Relaxed structures: GaAs/In0.3125Al0.125Ga0.5625As on GaAs(001)

Each layer is strained to the substrate's lattice, and an alloy is one quasirandom cell.

A superlattice of the two layers (Al2As48Ga37In9), relaxed in r2SCAN:
96
Lattice="7.9917 0 0 0 7.9917 0 0 0 34.7213" pbc="T T T"
Ga 7.971 4.018 0.718
Ga 4.013 7.97 0.729
Ga 7.972 7.968 0.71
Ga 4.013 4.02 0.764
As 1.986 4.021 2.127
As 1.992 7.966 2.113
As 6.004 4.003 2.166
As 5.997 7.984 2.152
Ga 1.993 1.995 3.512
Ga 5.997 1.995 3.55
Ga 1.993 5.997 3.555
Ga 5.997 5.996 3.567
As 0.008 1.996 4.945
As 3.987 1.997 4.94
As 0.002 5.996 4.966
As 3.992 5.995 4.96
Ga 0.003 0.004 6.359
Ga 3.993 0.004 6.359
Ga 0.003 3.992 6.359
Ga 3.993 3.992 6.359
As 1.995 0.002 7.764
As 5.996 0.003 7.762
As 1.997 3.995 7.768
As 5.995 3.994 7.765
Ga 1.995 1.996 9.17
Ga 5.998 1.996 9.171
Ga 1.995 5.997 9.169
Ga 5.998 5.997 9.17
As 0.002 1.998 10.584
As 3.995 1.99 10.564
As 0.004 5.996 10.588
As 3.994 6.002 10.568
Ga 0.005 0.004 11.999
Ga 3.993 0.004 11.984
Ga 0.005 3.994 11.995
Ga 3.993 3.993 11.951
As 2.007 0.011 13.413
As 5.988 0.004 13.393
As 2.025 3.988 13.385
As 5.97 3.994 13.364
Ga 2.027 2.012 14.832
Ga 5.973 2.012 14.787
Ga 2.027 5.983 14.791
Ga 5.972 5.982 14.775
As 7.988 5.923 16.123
As 7.972 2.076 16.164
As 4.007 5.997 16.235
As 4.027 1.994 16.273
Ga 7.967 4.02 17.612
Ga 4.019 4.014 17.669
Ga 4.028 7.972 17.689
In 7.967 7.977 17.68
As 1.97 4.002 18.99
As 2.094 0.003 19.132
As 6.021 4.082 19.096
As 5.907 7.89 19.239
In 1.979 2.049 20.682
In 6.008 2.035 20.691
Ga 5.999 5.941 20.693
In 1.978 5.95 20.685
As 4.08 5.88 22.177
As 3.99 2.106 22.271
As 7.897 5.99 22.258
As 0.001 1.988 22.354
Ga 4.01 4.017 23.713
Ga 7.978 4.01 23.715
In 4.005 7.966 23.708
Al 7.976 7.966 23.725
As 2.012 4.004 25.117
As 5.981 3.998 25.134
As 1.903 7.979 25.227
As 6.083 7.989 25.243
Al 2.002 2.027 26.585
Ga 5.993 2.032 26.584
Ga 1.999 5.956 26.582
Ga 5.992 5.959 26.582
As 4.011 1.999 28.021
As 7.983 2.111 27.972
As 7.988 5.89 27.956
As 3.999 5.989 28.001
Ga 4.014 4.009 29.439
Ga 4.022 7.975 29.44
Ga 7.969 4.014 29.471
In 7.969 7.985 29.454
As 2.003 3.999 30.812
As 2.102 0.007 30.896
As 5.982 4.084 30.907
As 5.895 7.899 30.993
In 2.021 2.027 32.48
In 5.969 2.019 32.477
In 2.016 5.974 32.474
Ga 5.964 5.97 32.474
As 4.083 5.974 34.029
As 7.896 5.99 33.98
As 3.997 2.017 34.131
As 7.989 2 34.081
